Relaxed structures: R-3 ZnPdF6(0001) on P63/mmc AgCoO2(0001)

2 cells of ZnPdF6(0001) on 6 of AgCoO2(0001), with [11-20] along [1-100]; the film is strained by +1.6% and +1.6% in the plane and −1.3% along its normal. The learned potential PET-MAD placed the film on the substrate, for up to three pairs of terminations. DFT then relaxed up to 6 Å on each side of the interface, with the rest of the substrate held and the rest of the film rigid, and the same atoms of each slab alone.

The interface (24 Ag, 24 Co, 48 F, 48 O, 8 Pd and 8 Zn atoms), relaxed in r2SCAN+rVV10:
160
Lattice="0 4.9414 0 -8.5588 0 0 0 0 56" pbc="T T F"
Ag -7.125 0.669 7.166
Ag -4.272 0.669 7.166
Ag -1.419 0.669 7.166
O -5.706 1.622 8.849
O -2.853 1.622 8.849
O 0 1.622 8.849
O -7.132 4.153 8.891
O -4.279 4.153 8.891
O -1.426 4.153 8.891
Co -5.707 0.002 9.846
Co -2.854 0.002 9.846
Co -0.002 0.002 9.846
Co -7.134 2.477 9.791
Co -4.281 2.477 9.791
Co -1.428 2.477 9.791
O -7.134 0.843 10.769
O -4.281 0.843 10.769
O -1.428 0.843 10.769
O -5.707 3.282 10.753
O -2.854 3.282 10.753
O -0.001 3.282 10.753
Ag -7.132 0.824 12.862
Ag -4.279 0.824 12.862
Ag -1.427 0.824 12.862
Ag -5.706 3.294 12.862
Ag -2.853 3.294 12.862
Ag 0 3.294 12.862
O -7.132 0.824 14.963
O -4.279 0.824 14.963
O -1.427 0.824 14.963
O -5.706 3.294 14.963
O -2.853 3.294 14.963
O 0 3.294 14.963
Co -5.706 0 15.922
Co -2.853 0 15.922
Co 0 0 15.922
Co -7.132 2.471 15.922
Co -4.279 2.471 15.922
Co -1.427 2.471 15.922
O -5.706 1.647 16.881
O -2.853 1.647 16.881
O 0 1.647 16.881
O -7.132 4.118 16.881
O -4.279 4.118 16.881
O -1.427 4.118 16.881
Ag -5.706 1.647 18.983
Ag -2.853 1.647 18.983
Ag 0 1.647 18.983
Ag -7.132 4.118 18.983
Ag -4.279 4.118 18.983
Ag -1.427 4.118 18.983
O -5.706 1.647 21.085
O -2.853 1.647 21.085
O 0 1.647 21.085
O -7.132 4.118 21.085
O -4.279 4.118 21.085
O -1.427 4.118 21.085
Co -5.706 0 22.043
Co -2.853 0 22.043
Co 0 0 22.043
Co -7.132 2.471 22.043
Co -4.279 2.471 22.043
Co -1.427 2.471 22.043
O -7.132 0.824 23.002
O -4.279 0.824 23.002
O -1.427 0.824 23.002
O -5.706 3.294 23.002
O -2.853 3.294 23.002
O 0 3.294 23.002
Ag -7.132 0.824 25.104
Ag -4.279 0.824 25.104
Ag -1.427 0.824 25.104
Ag -5.706 3.294 25.104
Ag -2.853 3.294 25.104
Ag 0 3.294 25.104
O -7.153 0.844 27.194
O -1.44 0.831 27.201
O -4.279 0.852 27.203
O -5.711 3.304 27.203
O -2.869 3.315 27.21
O -0.007 3.306 27.201
Co -5.721 0.008 28.138
Co -2.871 0.028 28.176
Co -0.002 0.008 28.161
Co -7.144 2.501 28.176
Co -4.273 2.498 28.196
Co -1.449 2.474 28.163
O -5.71 1.653 29.065
O -2.856 1.666 29.099
O -0.012 1.657 29.086
O -7.136 4.145 29.084
O -1.438 4.119 29.097
O -4.301 4.162 29.112
Ag -5.483 0.573 30.922
Ag -0.02 1.548 31.216
Ag -1.8 4.135 31.174
F -6.64 2.094 32.355
F -8.38 4.506 32.551
F -4.069 2.181 32.945
F -1.378 2.26 32.857
F -5.603 4.679 32.959
F -2.65 4.866 33.002
Pd -7.149 3.878 33.937
Zn -5.681 1.546 33.992
Pd -2.654 1.517 34.08
F -8.556 3.16 35.072
F -4.129 0.74 35.181
F -1.3 0.757 35.197
F -7.014 0.891 35.215
F -2.801 3.121 35.191
F -5.66 3.235 35.194
Zn -8.454 1.619 36.344
Zn -4.159 4.011 36.37
F -5.551 0.004 37.493
F -6.978 2.332 37.491
F -4.254 2.397 37.49
F -1.272 2.474 37.493
F -2.698 4.803 37.491
F -8.534 4.867 37.49
Pd -5.596 1.578 38.597
Pd -1.317 4.049 38.597
F -1.359 0.681 39.703
F -6.934 0.759 39.706
F -4.213 0.826 39.704
F -5.638 3.152 39.703
F -2.655 3.229 39.706
F -8.493 3.296 39.704
Zn -2.744 1.576 40.843
Zn -7.023 4.047 40.843
F -8.404 0.004 41.984
F -1.272 2.332 41.981
F -7.107 2.397 41.981
F -4.124 2.474 41.984
F -5.551 4.803 41.981
F -2.828 4.867 41.981
Pd -8.449 1.578 43.088
Pd -4.17 4.049 43.088
F -4.212 0.681 44.193
F -7.066 0.826 44.194
F -1.229 0.759 44.197
F -8.491 3.152 44.193
F -5.508 3.229 44.197
F -2.787 3.296 44.194
Zn -5.625 1.588 45.314
Zn -1.297 4.042 45.285
F -1.345 2.383 46.413
F -6.975 2.456 46.444
F -8.448 4.822 46.435
F -4.107 2.416 46.588
F -5.597 4.883 46.588
F -2.723 4.893 46.566
Pd -2.583 1.589 47.641
Pd -7.153 4.042 47.618
Zn -4.233 4.044 47.888
F -8.47 3.241 48.615
F -7.152 0.606 48.705
F -1.258 0.847 48.68
F -2.667 3.155 48.718
F -3.893 0.8 48.805
F -5.789 3.293 48.758

The strained slab of R-3 ZnPdF6(0001) alone (48 F, 8 Pd and 8 Zn atoms), relaxed in r2SCAN+rVV10:
64
Lattice="0 4.9414 0 -8.5588 0 0 0 0 30.24" pbc="T T F"
F -3.893 2.287 7.212
F -5.818 4.779 7.166
F -2.525 0.029 7.276
F -7.049 2.423 7.273
F -8.453 4.745 7.323
F -1.198 2.327 7.377
Zn -5.457 1.538 8.045
Pd -7.118 3.993 8.341
Pd -2.535 1.534 8.36
F -6.973 0.685 9.406
F -4.108 0.7 9.375
F -5.594 3.161 9.377
F -1.252 0.739 9.548
F -2.699 3.119 9.537
F -8.354 3.208 9.568
Zn -4.072 3.989 10.607
Zn -8.407 1.538 10.653
F -6.913 2.285 11.768
F -4.19 2.35 11.767
F -1.207 2.428 11.77
F -8.47 4.82 11.767
F -2.634 4.756 11.768
F -5.487 4.898 11.77
Pd -5.532 1.531 12.874
Pd -1.252 4.002 12.874
F -1.294 0.634 13.979
F -6.87 0.712 13.983
F -4.149 0.779 13.981
F -5.574 3.105 13.979
F -8.429 3.249 13.981
F -2.591 3.182 13.983
Zn -2.679 1.529 15.12
Zn -6.959 4 15.12
F -7.043 2.35 16.258
F -1.208 2.285 16.258
F -4.06 2.428 16.261
F -5.487 4.756 16.258
F -2.764 4.82 16.258
F -8.34 4.898 16.261
Pd -8.385 1.531 17.365
Pd -4.105 4.002 17.365
F -4.147 0.634 18.47
F -1.164 0.712 18.474
F -7.002 0.779 18.471
F -8.427 3.105 18.47
F -5.444 3.182 18.474
F -2.723 3.249 18.471
Zn -5.56 1.541 19.591
Zn -1.233 3.995 19.562
F -1.281 2.336 20.69
F -6.911 2.409 20.721
F -8.384 4.775 20.712
F -2.659 4.846 20.843
F -4.043 2.369 20.865
F -5.533 4.836 20.865
Pd -2.518 1.543 21.918
Pd -7.088 3.995 21.895
Zn -4.169 3.997 22.165
F -8.406 3.194 22.892
F -7.088 0.559 22.982
F -1.194 0.8 22.957
F -2.603 3.108 22.995
F -5.725 3.246 23.035
F -3.829 0.753 23.082
